Relaxed surfaces of Zn3CrN4 (Pmn21)

Miller indices refer to the conventional cell with roughly a = 6.4 Å, b = 5.5 Å, c = 5.3 Å. A slab's termination, or an adsorbate's site, needn't be the most stable one. Unless it was free, the lattice is the bulk crystal's, which may come from another functional.

A (010) slab (4 Cr, 16 N and 12 Zn atoms), relaxed in RPBE:
32
Lattice="5.3139 0 0 0 6.4417 0 0 0 23.5589" pbc="T T F"
N 4.703 1.776 7.217
N 4.703 4.666 7.217
Zn 2.792 1.642 7.476
Zn 2.792 4.8 7.476
Zn 0.022 0 7.936
N 1.755 3.221 7.964
Cr 5.294 3.221 7.961
N 2.02 0 8.254
N 4.703 3.221 9.693
Cr 2.613 0 9.976
N 4.334 0 9.951
Zn 2.674 3.221 9.952
N 2.034 1.459 10.796
Zn 5.294 1.634 10.778
Zn 5.294 4.808 10.778
N 2.034 4.983 10.796
Zn 2.637 1.587 12.781
N 4.691 1.762 12.763
N 4.691 4.68 12.763
Zn 2.637 4.854 12.781
Zn 0.017 0 13.607
N 1.677 3.221 13.608
Cr 5.27 3.221 13.583
N 2.046 0 13.866
N 4.677 3.221 15.305
Cr 2.637 0 15.598
N 4.412 0 15.594
Zn 2.679 3.221 15.623
Zn 0.135 1.579 16.083
Zn 0.135 4.863 16.083
N 2.046 1.445 16.342
N 2.046 4.997 16.342

A (010) slab with H added as an adsorbate (4 Cr, 1 H, 16 N and 12 Zn atoms, net moment 1 μB), relaxed in RPBE with the first 20 atoms held:
33
Lattice="5.3139 0 0 0 6.4417 0 0 0 23.5589" pbc="T T F"
N 4.703 1.776 5.967
N 4.703 4.666 5.967
Zn 2.792 1.642 6.226
Zn 2.792 4.8 6.226
Zn 0.022 0 6.686
N 1.755 3.221 6.714
Cr 5.294 3.221 6.711
N 2.02 0 7.004
N 4.703 3.221 8.443
Cr 2.613 0 8.726
N 4.334 0 8.701
Zn 2.674 3.221 8.702
N 2.034 1.459 9.546
Zn 5.294 1.634 9.528
Zn 5.294 4.808 9.528
N 2.034 4.983 9.546
Zn 2.637 1.587 11.531
N 4.691 1.762 11.513
N 4.691 4.68 11.513
Zn 2.637 4.854 11.531
Cr 5.277 3.221 12.326
Zn 0.013 6.439 12.349
N 1.703 3.217 12.389
N 2.039 0.006 12.671
N 4.659 3.223 14.037
Zn 2.673 3.215 14.332
Cr 2.662 6.362 14.373
N 4.429 6.413 14.364
Zn 0.122 1.588 14.775
Zn 0.161 4.837 14.827
N 2.02 1.51 15.248
N 2.071 4.955 15.165
H 2.191 1.509 16.259
